Relaxed structures from a DFT study of a free-standing (100) film of 6 cation layers cut from monoclinic (P21/c) ZrO2; with 2 HF taken up on each face per 28 Å² cell

They can include metastable forms, forms that only their symmetry keeps from distorting, and reference structures, such as a clean host or a free molecule. Many lattices were held, and may come from another functional. Learned potentials proposed many of the starting structures, and made any amorphous part.

A film (4 F, 4 H, 24 O and 12 Zr atoms), relaxed in r2SCAN+rVV10:
44
Lattice="5.2336 0 0 0 5.2913 0 0 0 29.8" pbc="T T F"
F 3.316 0.588 7.003
H 0.2 0.73 6.99
F 4.514 3.234 7.002
H 2.392 3.377 6.989
O 0.674 0.987 7.792
O 1.921 3.633 7.792
Zr 2.44 0.261 8.699
Zr 0.155 2.906 8.699
O 3.872 1.591 9.59
O 3.957 4.237 9.59
O 1.357 1.653 10.077
O 1.239 4.298 10.078
Zr 5.025 0.334 10.967
Zr 2.806 2.98 10.967
O 4.415 2.16 11.987
O 3.416 4.805 11.988
O 0.803 0.278 12.747
O 1.794 2.924 12.747
Zr 0.2 2.105 13.767
Zr 2.397 4.751 13.768
O 3.87 0.755 14.638
O 3.96 3.401 14.638
O 1.342 0.872 15.162
O 1.254 3.518 15.162
Zr 2.816 2.168 16.032
Zr 5.014 4.813 16.032
O 4.409 1.345 17.053
O 3.421 3.991 17.054
O 1.795 2.112 17.81
O 0.799 4.757 17.811
Zr 0.188 1.288 18.833
Zr 2.406 3.934 18.833
O 3.973 2.614 19.723
O 3.855 5.26 19.723
O 1.339 0.031 20.21
O 1.254 2.677 20.21
Zr 2.771 1.362 21.101
Zr 5.055 4.007 21.101
O 4.533 0.632 22.011
O 3.293 3.278 22.011
H 5.009 0.888 22.811
F 1.889 1.04 22.796
H 2.816 3.535 22.81
F 0.705 3.686 22.795
